Relaxed structures from a DFT study of N on O's site in amorphous Ga-Zn oxide (Ga:Zn = 2:1)

They can include metastable forms and reference structures, such as a clean host or a free molecule. Learned potentials proposed many of the starting structures, and made any amorphous part.

A periodic cell (Ga48NO95Zn24, charge +1), relaxed in r2SCAN:
168
Lattice="12.835 0 0 0 12.835 0 0 0 12.835" pbc="T T T"
Ga 12.319 6.368 0.063
Ga 9.189 7.978 0.104
Ga 10.889 3.202 0.245
O 1.415 9.989 0.227
O 3.756 8.272 0.327
O 9.208 3.708 0.396
O 6.663 2.54 0.467
O 8.945 0.303 0.649
O 11.565 12.099 0.551
Ga 1.867 1.469 0.715
O 9.39 9.817 0.675
O 3 5.412 0.783
Ga 3.263 9.964 0.827
O 5.652 5.938 0.887
O 10.902 7.236 0.887
O 3.631 1.74 1.079
Ga 0.269 11.191 1.134
O 0.794 7.059 1.172
Ga 7.528 1.195 1.509
Ga 4.106 6.887 1.468
O 6.148 0.017 1.599
O 8.575 6.987 1.581
Zn 10.604 0.388 1.954
O 11.036 2.431 1.963
O 12.077 9.796 1.967
Ga 6.893 6.635 2.064
Zn 1.672 5.48 2.173
Ga 10.277 10.016 2.302
O 1.037 1.795 2.378
Ga 0.117 8.233 2.419
O 12.718 4.786 2.454
O 5.621 7.926 2.511
O 3.679 10.558 2.535
Ga 10.202 6.895 2.641
O 1.09 11.78 2.745
Ga 12.572 3.036 2.827
Zn 4.034 2.131 2.891
O 8.02 2.245 2.905
Zn 5.087 11.962 2.938
Zn 9.512 3.444 3.049
O 9.912 11.673 2.981
O 3.266 6.596 3.112
O 4.768 3.815 3.155
O 9.653 8.652 3.392
Zn 6.658 3.544 3.495
O 10.202 5.233 3.55
O 7.165 5.452 3.473
O 11.905 7.219 3.544
O 1.476 8.905 3.522
Ga 0.595 0.449 3.659
Ga 2.213 10.575 3.676
O 11.636 0.615 3.966
O 4.459 0.673 3.962
Ga 5.657 8.987 3.982
Ga 3.938 5.113 4.113
O 6.157 10.763 4.078
N 2.132 4.492 4.239
Ga 12.181 5.492 4.244
Zn 2.183 7.477 4.556
O 12.461 3.268 4.691
O 1.24 5.589 4.825
Ga 10.283 12.039 4.756
O 7.093 8.084 4.911
Ga 8.773 8.921 4.99
O 1.543 1.256 5.053
O 9.583 3.08 5.131
Ga 6.793 6.219 5.102
O 4.234 9.034 5.181
O 6.59 2.78 5.299
Ga 1.424 3.132 5.348
O 8.772 10.755 5.347
O 2.458 11.378 5.285
Ga 5.421 1.311 5.429
O 4.994 5.96 5.386
Zn 9.709 4.973 5.537
Zn 11.191 1.949 5.563
Ga 7.057 11.344 5.599
Ga 8.202 1.995 5.847
O 11.592 11.282 5.789
O 6.962 0.329 5.907
O 9.581 0.587 5.857
O 11.444 5.692 6.03
Ga 2.909 0.437 6.068
Ga 4.086 10.598 6.227
O 3.938 2.105 6.275
O 8.007 5.534 6.295
O 4.506 12.403 6.436
O 2.433 7.241 6.459
Zn 4.359 7.525 6.474
O 9.642 8.363 6.473
O 12.636 8.498 6.669
Zn 11.097 9.686 6.751
Zn 0.09 12.309 6.798
O 6.059 10.506 7.02
O 1.655 3.754 7.06
Zn 1.492 9.047 7.183
O 11.947 1.111 7.273
Ga 1.93 5.598 7.282
Ga 11.992 6.909 7.3
Zn 9.942 12.793 7.628
O 1.866 0.293 7.659
O 8.127 2.836 7.671
O 3.035 10.049 7.669
Zn 4.669 2.944 7.872
Ga 7.485 4.611 7.86
Zn 9.048 7.268 7.87
Zn 5.887 12.365 7.945
O 5.501 7.472 7.981
O 0.473 10.896 8.135
O 5.688 4.531 8.273
Zn 1.761 2.318 8.443
O 0.514 6.186 8.36
Zn 6.098 9.213 8.504
O 10.411 10.982 8.479
Ga 2.294 11.516 8.636
O 7.921 12.505 8.61
O 5.935 1.435 8.702
O 10.863 7.472 8.653
O 3.028 5.86 8.763
O 8.212 5.961 8.907
Ga 7.823 1.571 9.038
Ga 4.842 6.041 8.951
Ga 11.787 1.443 9.089
O 9.978 1.246 9.177
O 4.15 12.15 9.23
O 3.419 2.403 9.347
Ga 12.026 11.019 9.447
Ga 8.802 11.129 9.518
O 0.161 2.696 9.623
O 7.794 9.607 9.567
Ga 4.486 1.036 9.854
Ga 1.463 6.483 9.977
O 12.291 12.722 10.178
Ga 11.341 7.867 10.357
O 5.207 9.378 10.387
O 2.044 10.937 10.39
O 2.185 8.097 10.543
O 12.243 9.572 10.598
Zn 8.18 6.525 10.732
Zn 3.993 10.919 10.731
O 8.064 2 10.832
O 4.904 6.39 10.767
O 1.66 4.901 10.907
O 12.677 6.885 11.132
O 9.593 11.774 11.075
Zn 9.641 0.916 11.158
Ga 0.337 3.619 11.188
O 9.808 7.535 11.243
Zn 4.019 8.034 11.238
Ga 6.869 9.401 11.228
Ga 1.215 9.522 11.217
O 7.292 4.882 11.398
O 5.062 0.796 11.557
O 11.331 1.825 11.888
O 4.541 3.776 11.885
Ga 12.328 0.248 12
Ga 5.649 5.304 12.017
Ga 7.88 3.315 12.091
O 7.427 7.891 12.053
O 7.136 10.98 12.134
Ga 2.812 4.319 12.218
O 1.577 2.888 12.42
O 12.037 4.496 12.401
O 4.115 11.111 12.594
Ga 4.968 2.175 12.719
Ga 8.833 11.408 12.727
Zn 5.69 12.123 12.726
O 1.118 0.001 12.827

A periodic cell (Ga48NO95Zn24, charge +1), relaxed in HSE06:
168
Lattice="12.835 0 0 0 12.835 0 0 0 12.835" pbc="T T T"
Ga 12.309 6.367 0.064
Ga 9.187 7.984 0.104
Ga 10.892 3.199 0.24
O 1.412 10.001 0.218
O 3.752 8.278 0.336
O 6.665 2.525 0.446
O 9.216 3.707 0.368
O 11.58 12.104 0.552
O 8.936 0.287 0.677
Ga 1.867 1.479 0.71
O 9.392 9.821 0.677
O 2.997 5.422 0.78
Ga 3.259 9.972 0.819
O 5.651 5.952 0.885
O 10.889 7.221 0.886
O 3.627 1.753 1.071
Ga 0.265 11.185 1.138
O 0.776 7.058 1.176
Ga 7.52 1.194 1.508
Ga 4.106 6.893 1.469
O 6.141 0.021 1.595
O 8.568 7.004 1.586
Zn 10.603 0.379 1.953
O 11.039 2.436 1.96
O 12.074 9.789 1.96
Ga 6.891 6.642 2.064
Zn 1.67 5.486 2.172
Ga 10.277 10.01 2.304
O 1.034 1.799 2.371
Ga 0.112 8.233 2.423
O 12.719 4.78 2.461
O 5.623 7.928 2.518
O 3.657 10.572 2.522
Ga 10.196 6.894 2.638
O 1.074 11.781 2.748
Ga 12.57 3.035 2.83
Zn 4.027 2.127 2.885
O 8.011 2.262 2.884
Zn 5.089 11.96 2.94
O 9.932 11.663 2.992
Zn 9.521 3.434 3.053
O 3.273 6.596 3.11
O 4.762 3.808 3.175
O 9.656 8.65 3.396
Zn 6.655 3.55 3.5
O 10.201 5.235 3.55
O 7.162 5.46 3.469
O 11.898 7.218 3.537
O 1.465 8.907 3.529
Ga 0.602 0.459 3.656
Ga 2.202 10.578 3.668
O 11.648 0.615 3.971
O 4.476 0.68 3.958
Ga 5.665 8.983 3.988
Ga 3.933 5.114 4.111
O 6.155 10.757 4.079
N 2.124 4.515 4.249
Ga 12.178 5.498 4.235
Zn 2.179 7.469 4.549
O 12.467 3.262 4.69
O 1.239 5.59 4.794
Ga 10.276 12.033 4.763
O 7.1 8.08 4.91
O 1.565 1.27 5.037
Ga 8.774 8.921 4.989
O 9.586 3.07 5.135
Ga 6.797 6.217 5.098
O 4.246 9.036 5.186
O 6.603 2.761 5.292
Ga 1.425 3.143 5.342
O 8.758 10.751 5.336
O 2.457 11.378 5.272
Ga 5.427 1.307 5.424
O 5.001 5.959 5.374
Zn 9.716 4.964 5.535
Zn 11.194 1.938 5.559
Ga 7.048 11.339 5.6
O 11.581 11.28 5.792
O 6.955 0.32 5.922
O 9.574 0.581 5.857
Ga 8.205 1.992 5.854
O 11.451 5.693 6.026
Ga 2.913 0.445 6.069
Ga 4.073 10.6 6.218
O 3.955 2.095 6.283
O 8.007 5.526 6.289
O 4.498 12.395 6.421
O 2.437 7.223 6.455
Zn 4.365 7.517 6.467
O 9.638 8.37 6.474
O 12.639 8.485 6.687
Zn 11.106 9.675 6.742
Zn 0.082 12.303 6.803
O 6.056 10.514 7.023
O 1.666 3.764 7.051
Zn 1.5 9.028 7.187
O 11.947 1.106 7.279
Ga 1.944 5.597 7.302
Ga 12.001 6.894 7.305
Zn 9.937 12.802 7.637
O 1.868 0.291 7.65
O 8.117 2.835 7.674
O 3.027 10.056 7.659
Zn 4.683 2.939 7.884
Ga 7.488 4.615 7.858
Zn 9.065 7.265 7.875
Zn 5.884 12.376 7.927
O 5.49 7.476 7.989
O 0.467 10.902 8.14
O 5.693 4.54 8.27
Zn 1.767 2.331 8.444
O 0.526 6.186 8.366
Zn 6.089 9.219 8.509
O 10.409 10.991 8.496
Ga 2.289 11.518 8.626
O 7.937 12.519 8.614
O 5.933 1.428 8.712
O 10.873 7.45 8.658
O 3.034 5.865 8.775
O 8.22 5.955 8.905
Ga 7.816 1.573 9.039
Ga 4.847 6.044 8.958
Ga 11.796 1.441 9.091
O 9.992 1.266 9.173
O 4.14 12.152 9.225
O 3.424 2.396 9.345
Ga 12.025 11.02 9.45
Ga 8.801 11.139 9.524
O 0.164 2.694 9.632
O 7.785 9.629 9.574
Ga 4.481 1.028 9.853
Ga 1.462 6.483 9.989
O 12.283 12.719 10.185
Ga 11.343 7.861 10.358
O 5.207 9.373 10.396
O 2.039 10.928 10.374
O 2.179 8.093 10.557
O 12.246 9.565 10.588
Zn 8.198 6.507 10.739
Zn 3.986 10.912 10.717
O 8.071 2.004 10.822
O 4.907 6.384 10.771
O 1.663 4.903 10.911
Zn 9.651 0.922 11.137
O 12.673 6.881 11.136
O 9.572 11.784 11.086
Ga 0.342 3.625 11.19
O 9.816 7.534 11.249
Zn 4.02 8.026 11.248
Ga 6.869 9.405 11.229
Ga 1.213 9.525 11.213
O 7.288 4.878 11.408
O 5.049 0.798 11.555
O 11.333 1.817 11.895
O 4.537 3.783 11.901
Ga 12.335 0.251 12.003
Ga 5.649 5.304 12.023
O 7.441 7.898 12.042
Ga 7.881 3.311 12.084
Ga 2.812 4.325 12.225
O 7.131 10.97 12.151
O 1.577 2.899 12.422
O 12.039 4.492 12.4
O 4.114 11.101 12.579
Ga 4.966 2.175 12.713
Ga 8.822 11.41 12.735
Zn 5.681 12.121 12.725
O 1.122 0.016 12.824

A periodic cell (Ga48NO95Zn24, net moment 1 μB), relaxed in r2SCAN:
168
Lattice="12.835 0 0 0 12.835 0 0 0 12.835" pbc="T T T"
Ga 4.97 2.181 0.049
O 1.139 12.823 0.016
Ga 9.145 8.002 0.077
O 1.409 9.973 0.238
Ga 10.897 3.187 0.286
O 9.219 3.704 0.403
O 3.745 8.241 0.417
O 6.706 2.516 0.514
O 8.993 0.31 0.615
O 9.363 9.825 0.649
O 11.579 12.103 0.563
O 2.99 5.44 0.663
Ga 1.874 1.452 0.764
O 5.657 5.95 0.872
O 10.831 7.226 0.852
Ga 3.255 9.945 0.866
O 0.69 7.019 1.023
Ga 0.268 11.17 1.137
O 3.607 1.755 1.196
Ga 7.565 1.141 1.516
Ga 4.092 6.818 1.518
O 8.521 7.024 1.567
O 6.22 12.768 1.581
O 12.035 9.768 1.914
Zn 10.62 0.381 1.983
O 11.101 2.481 2.004
Zn 1.606 5.538 1.956
Ga 6.874 6.58 2.091
Ga 0.078 8.197 2.291
Ga 10.244 10.011 2.281
O 1.032 1.663 2.452
Ga 10.138 6.896 2.615
O 5.535 7.798 2.603
O 3.653 10.552 2.577
O 0.09 4.718 2.7
O 5.023 3.858 2.847
O 1.063 11.621 2.783
O 8.148 2.146 2.914
Zn 5.049 12.016 2.933
Ga 12.635 2.954 2.953
O 9.835 11.654 2.95
Zn 3.738 2.336 3.051
Zn 9.587 3.41 3.093
O 3.153 6.29 3.115
O 1.566 8.645 3.296
Zn 6.78 3.475 3.381
O 9.615 8.656 3.374
O 10.243 5.235 3.538
O 7.298 5.433 3.485
O 11.858 7.256 3.46
Ga 0.555 0.29 3.698
Ga 2.157 10.343 3.679
O 4.542 0.798 3.848
O 11.575 0.584 3.895
Ga 4.11 4.922 4.024
Ga 5.664 8.999 3.969
O 6.16 10.775 4.016
N 2.786 3.537 4.271
Ga 12.125 5.638 4.315
Zn 2.062 7.257 4.544
Ga 10.169 12.024 4.733
O 12.533 3.12 4.809
O 7.094 8.068 4.873
Ga 8.737 8.945 4.968
Ga 6.806 6.202 5.077
O 6.628 2.786 5.233
O 9.615 3.083 5.157
O 0.985 5.651 5.175
O 4.34 9.016 5.22
O 1.314 0.565 5.319
Ga 5.411 1.358 5.343
O 5.016 5.889 5.33
O 8.685 10.776 5.327
Ga 1.328 3.793 5.4
O 2.161 10.628 5.445
Zn 9.653 4.968 5.541
Zn 11.196 1.883 5.587
Ga 6.966 11.351 5.59
O 11.484 11.278 5.745
O 9.5 0.591 5.837
Ga 8.198 2.019 5.86
O 6.83 0.319 5.995
O 11.292 5.791 6.063
Ga 2.847 0.693 6.335
O 4.028 2.151 6.348
O 7.981 5.551 6.322
Ga 3.955 10.534 6.262
O 4.253 12.359 6.305
O 2.488 7.347 6.426
Zn 4.408 7.484 6.423
O 9.574 8.409 6.465
O 12.606 8.565 6.618
Zn 0.126 12.32 6.57
Zn 11.039 9.706 6.752
Zn 1.483 9.302 6.896
O 5.982 10.59 7.036
O 1.772 3.913 7.168
O 11.866 1.008 7.282
Ga 1.925 5.796 7.315
Ga 11.987 6.99 7.283
Zn 9.972 12.817 7.62
O 8.1 2.848 7.676
Zn 9.024 7.273 7.839
O 3.071 10.085 7.836
Ga 7.482 4.63 7.887
Zn 5.781 12.442 7.875
O 1.962 0.52 7.963
Zn 4.715 2.986 7.967
O 5.542 7.482 7.954
O 0.507 11.053 8.045
O 5.691 4.593 8.312
O 0.487 6.293 8.381
Zn 6.023 9.265 8.479
O 10.427 10.987 8.469
Zn 1.823 2.501 8.582
O 10.827 7.581 8.605
O 7.968 12.536 8.578
Ga 2.301 11.604 8.675
O 5.94 1.449 8.75
O 3.016 6 8.82
O 8.262 5.95 8.92
Ga 7.845 1.561 9.046
Ga 4.836 6.114 8.973
Ga 11.823 1.424 9.077
O 10.003 1.297 9.203
O 4.197 12.212 9.284
Ga 12.073 11.063 9.373
O 3.499 2.529 9.479
O 7.766 9.642 9.524
Ga 8.806 11.147 9.49
O 0.138 2.729 9.63
Ga 4.507 1.089 9.948
Ga 1.442 6.518 10.007
O 12.302 12.732 10.194
Ga 11.314 7.948 10.297
O 5.181 9.348 10.387
O 2.025 10.997 10.418
O 12.27 9.612 10.537
Zn 8.179 6.526 10.729
O 2.173 8.091 10.67
Zn 3.986 10.9 10.712
O 8.065 1.985 10.847
O 4.913 6.393 10.796
O 1.623 4.879 10.88
O 12.6 6.878 11.044
O 9.597 11.779 11.055
Zn 9.673 0.926 11.157
Ga 0.303 3.598 11.225
O 9.805 7.575 11.221
Ga 6.862 9.415 11.181
Ga 1.221 9.561 11.217
Zn 4.016 8.019 11.327
O 7.308 4.872 11.417
O 5.019 0.828 11.665
O 11.383 1.84 11.918
O 4.571 3.743 11.941
Ga 12.353 0.243 12.015
Ga 5.656 5.282 12.023
O 7.411 7.901 12.013
Ga 7.884 3.295 12.108
Ga 2.826 4.28 12.141
O 7.132 10.989 12.091
O 12.017 4.498 12.429
O 1.564 2.877 12.453
O 4.13 11.037 12.591
Ga 8.824 11.421 12.697
Zn 5.673 12.105 12.716
Ga 12.191 6.38 12.773

A periodic cell (Ga48NO95Zn24, net moment 1 μB), relaxed in HSE06:
168
Lattice="12.835 0 0 0 12.835 0 0 0 12.835" pbc="T T T"
O 1.141 0.003 0.015
Ga 4.968 2.18 0.04
Ga 9.144 8.009 0.072
O 1.406 9.985 0.23
Ga 10.902 3.183 0.277
O 9.23 3.701 0.366
O 3.741 8.249 0.427
O 6.707 2.504 0.491
O 8.982 0.293 0.646
O 9.367 9.829 0.647
O 11.592 12.109 0.562
O 2.986 5.453 0.667
Ga 1.874 1.461 0.763
O 10.813 7.206 0.845
O 5.654 5.963 0.874
Ga 3.25 9.953 0.86
O 0.666 7.018 1.022
Ga 0.261 11.165 1.138
O 3.603 1.772 1.185
Ga 7.558 1.144 1.515
Ga 4.091 6.825 1.52
O 8.512 7.045 1.568
O 6.203 12.785 1.585
O 12.027 9.761 1.899
Zn 10.619 0.368 1.985
O 11.11 2.493 1.999
Zn 1.599 5.557 1.959
Ga 6.871 6.593 2.09
Ga 0.068 8.198 2.287
Ga 10.24 10.005 2.28
O 1.034 1.666 2.451
Ga 10.126 6.897 2.608
O 5.538 7.805 2.606
O 3.628 10.565 2.567
O 0.091 4.715 2.707
O 1.041 11.616 2.784
O 8.143 2.168 2.891
O 5.022 3.862 2.856
Zn 5.045 12.017 2.941
Zn 3.754 2.337 3.047
Ga 12.64 2.954 2.953
O 9.85 11.641 2.963
Zn 9.605 3.4 3.096
O 3.16 6.294 3.116
O 1.548 8.643 3.297
Zn 6.782 3.488 3.383
O 11.842 7.262 3.445
O 9.611 8.656 3.376
O 10.24 5.242 3.539
O 7.296 5.444 3.477
Ga 0.553 0.294 3.692
Ga 2.14 10.34 3.667
O 11.578 0.585 3.889
O 4.536 0.797 3.862
Ga 4.116 4.932 4.022
Ga 5.672 8.993 3.978
O 6.151 10.769 4.021
N 2.788 3.553 4.281
Ga 12.111 5.654 4.301
Zn 2.056 7.253 4.546
Ga 10.154 12.016 4.742
O 12.556 3.098 4.806
O 7.103 8.063 4.871
Ga 8.739 8.947 4.969
Ga 6.818 6.201 5.073
O 6.643 2.769 5.225
O 9.624 3.076 5.158
O 0.961 5.664 5.152
O 4.359 9.007 5.233
O 1.326 0.527 5.309
Ga 5.418 1.36 5.341
O 5.032 5.885 5.323
O 8.668 10.773 5.317
Ga 1.318 3.828 5.395
O 2.167 10.594 5.432
Zn 9.662 4.959 5.544
Zn 11.204 1.874 5.582
Ga 6.953 11.345 5.595
O 9.492 0.589 5.834
O 11.467 11.28 5.752
Ga 8.208 2.021 5.864
O 6.816 0.308 6
O 11.293 5.797 6.062
Ga 2.852 0.685 6.325
O 7.984 5.542 6.317
Ga 3.944 10.519 6.259
O 4.24 12.336 6.3
O 4.041 2.13 6.358
O 2.501 7.315 6.425
Zn 4.419 7.469 6.424
O 9.566 8.42 6.469
O 12.606 8.558 6.637
Zn 0.117 12.321 6.568
Zn 11.041 9.701 6.754
Zn 1.478 9.306 6.895
O 5.982 10.59 7.044
O 1.782 3.928 7.158
O 11.869 1.009 7.284
Ga 1.949 5.794 7.346
Ga 12.002 6.977 7.288
Zn 9.971 12.829 7.628
O 8.089 2.844 7.675
Zn 9.045 7.259 7.838
O 3.062 10.089 7.834
Ga 7.484 4.63 7.886
Zn 5.744 12.445 7.853
O 1.967 0.52 7.952
Zn 4.726 2.978 7.976
O 5.538 7.481 7.969
O 0.503 11.061 8.046
O 5.696 4.597 8.309
O 0.502 6.293 8.388
Zn 6.025 9.265 8.488
O 10.431 10.993 8.485
Zn 1.83 2.501 8.573
O 10.84 7.559 8.607
O 8.001 12.55 8.576
Ga 2.296 11.607 8.669
O 5.937 1.433 8.756
O 3.027 6.003 8.843
O 8.271 5.939 8.918
Ga 7.835 1.558 9.041
Ga 4.846 6.112 8.986
Ga 11.836 1.427 9.077
O 10.023 1.325 9.195
O 4.184 12.214 9.284
Ga 12.077 11.066 9.376
O 3.504 2.519 9.475
O 7.761 9.665 9.536
Ga 8.811 11.157 9.493
O 0.149 2.727 9.636
Ga 4.503 1.082 9.948
Ga 1.442 6.522 10.021
O 12.296 12.732 10.198
Ga 11.316 7.945 10.295
O 5.183 9.348 10.398
O 2.017 10.991 10.406
O 12.273 9.608 10.527
Zn 8.196 6.508 10.735
O 2.169 8.092 10.683
Zn 3.976 10.895 10.704
O 8.07 1.988 10.831
O 4.92 6.39 10.805
O 1.628 4.886 10.891
O 12.597 6.879 11.047
Zn 9.686 0.935 11.127
O 9.578 11.793 11.063
Ga 0.313 3.606 11.222
O 9.813 7.575 11.222
Ga 6.863 9.422 11.186
Ga 1.217 9.563 11.215
Zn 4.018 8.014 11.335
O 7.301 4.869 11.426
O 5.013 0.829 11.662
O 11.382 1.831 11.922
Ga 12.361 0.247 12.016
O 4.564 3.751 11.955
Ga 5.655 5.282 12.033
O 7.426 7.909 12.001
Ga 7.886 3.289 12.095
O 7.128 10.981 12.114
Ga 2.823 4.287 12.157
O 12.018 4.495 12.419
O 1.562 2.889 12.458
O 4.127 11.032 12.582
Ga 8.817 11.425 12.703
Zn 5.666 12.104 12.724
Ga 12.177 6.375 12.768

A periodic cell (Ga48NO95Zn24, charge -1), relaxed in r2SCAN:
168
Lattice="12.835 0 0 0 12.835 0 0 0 12.835" pbc="T T T"
Ga 12.298 6.327 0.022
O 1.149 12.795 0.005
Ga 4.96 2.183 0.07
Ga 9.178 7.986 0.064
O 1.407 9.961 0.224
Ga 10.916 3.173 0.285
O 9.236 3.691 0.367
O 3.726 8.26 0.382
O 6.71 2.511 0.504
O 8.988 0.3 0.629
O 9.378 9.813 0.637
O 11.576 12.083 0.559
Ga 1.878 1.423 0.767
O 2.966 5.382 0.801
O 5.626 6.001 0.866
O 10.869 7.193 0.85
Ga 3.248 9.96 0.864
O 0.771 6.916 1.137
Ga 0.247 11.128 1.139
O 3.608 1.718 1.207
Ga 7.564 1.148 1.521
Ga 4.037 6.849 1.502
O 8.533 6.99 1.52
O 6.211 12.781 1.597
O 12.034 9.717 1.901
Zn 10.618 0.376 1.98
O 11.089 2.457 2.005
Ga 6.862 6.647 2.066
Zn 1.766 5.213 2.321
Ga 0.083 8.132 2.303
Ga 10.25 9.986 2.282
O 0.955 1.635 2.404
O 5.591 7.926 2.53
Ga 10.123 6.883 2.603
O 3.622 10.579 2.576
O 12.738 4.766 2.653
O 1.025 11.615 2.781
O 8.158 2.154 2.913
Ga 12.636 2.986 2.947
O 5.065 3.846 2.861
O 9.857 11.635 2.948
Zn 5.014 12.056 2.947
Zn 3.673 2.399 3.075
Zn 9.614 3.4 3.103
O 3.267 6.466 3.165
O 1.518 8.674 3.337
Zn 6.821 3.52 3.373
O 9.553 8.649 3.357
O 7.274 5.496 3.466
O 11.799 7.285 3.497
O 10.173 5.246 3.563
Ga 0.529 0.299 3.679
Ga 2.127 10.358 3.685
N 2.558 3.806 3.814
O 11.552 0.571 3.92
O 4.493 0.836 3.861
Ga 4.091 4.933 3.977
Ga 5.673 9.029 3.963
O 6.134 10.816 4.032
Ga 12.086 5.652 4.321
Zn 2.065 7.289 4.556
Ga 10.187 12.025 4.732
O 12.572 3.11 4.803
O 7.075 8.085 4.907
Ga 8.729 8.946 4.978
Ga 6.782 6.212 5.076
O 6.669 2.821 5.229
O 9.637 3.076 5.169
O 0.94 5.72 5.194
O 4.351 9.012 5.223
O 1.332 0.539 5.285
Ga 5.434 1.421 5.301
Ga 1.419 3.844 5.251
O 8.682 10.781 5.322
O 5.005 5.849 5.35
Zn 9.623 4.968 5.539
O 2.156 10.619 5.457
Zn 11.232 1.897 5.593
Ga 6.969 11.374 5.594
O 11.495 11.262 5.744
O 9.508 0.584 5.845
Ga 8.218 2.013 5.862
O 6.826 0.348 5.975
O 11.258 5.785 6.08
Ga 2.869 0.69 6.291
O 4.053 2.143 6.342
O 7.96 5.556 6.321
Ga 3.951 10.519 6.257
O 4.255 12.335 6.305
O 2.492 7.361 6.448
Zn 4.415 7.462 6.407
O 9.57 8.418 6.48
Zn 0.151 12.307 6.552
O 12.609 8.552 6.668
Zn 11.05 9.697 6.755
Zn 1.498 9.279 6.912
O 6.003 10.605 7.048
O 1.836 3.905 7.052
O 11.889 0.991 7.278
Ga 1.917 5.78 7.283
Ga 11.995 6.96 7.295
Zn 9.992 12.823 7.625
O 8.103 2.846 7.68
Zn 9.045 7.261 7.847
O 3.086 10.081 7.845
Zn 5.732 12.459 7.847
O 1.971 0.517 7.922
Ga 7.479 4.628 7.884
Zn 4.715 2.988 7.952
O 5.529 7.483 7.964
O 0.52 11.048 8.042
O 5.694 4.585 8.325
O 0.488 6.237 8.389
Zn 1.838 2.515 8.498
Zn 6.026 9.268 8.475
O 10.44 10.982 8.471
O 10.843 7.535 8.63
O 8.003 12.546 8.565
O 5.939 1.437 8.749
Ga 2.31 11.608 8.665
O 3.009 5.963 8.804
O 8.266 5.941 8.922
Ga 7.839 1.555 9.039
Ga 4.825 6.104 8.97
Ga 11.86 1.412 9.073
O 10.04 1.31 9.2
O 4.182 12.225 9.29
Ga 12.088 11.045 9.37
O 3.492 2.53 9.452
O 7.771 9.653 9.525
Ga 8.818 11.151 9.485
O 0.177 2.726 9.609
Ga 4.501 1.104 9.95
Ga 1.458 6.493 10.007
O 12.319 12.715 10.191
Ga 11.344 7.899 10.325
O 5.191 9.367 10.386
O 2.028 10.986 10.408
O 12.28 9.589 10.529
O 2.188 8.085 10.632
Zn 8.167 6.522 10.73
Zn 3.985 10.912 10.718
O 8.072 1.98 10.834
O 4.906 6.391 10.794
O 1.654 4.881 10.921
Zn 9.692 0.933 11.138
O 12.643 6.87 11.1
O 9.598 11.785 11.056
Ga 0.339 3.581 11.215
O 9.804 7.568 11.206
Ga 6.873 9.425 11.184
Ga 1.23 9.544 11.206
Zn 4.028 8.032 11.302
O 7.291 4.87 11.424
O 5.028 0.844 11.663
O 11.393 1.817 11.916
Ga 12.364 0.223 12.017
O 4.552 3.752 11.973
Ga 5.641 5.286 12.038
O 7.42 7.907 12.005
Ga 7.884 3.29 12.097
O 7.136 10.995 12.103
Ga 2.808 4.29 12.236
O 12.041 4.468 12.415
O 1.574 2.851 12.456
O 4.13 11.055 12.595
Ga 8.835 11.418 12.701
Zn 5.678 12.119 12.725
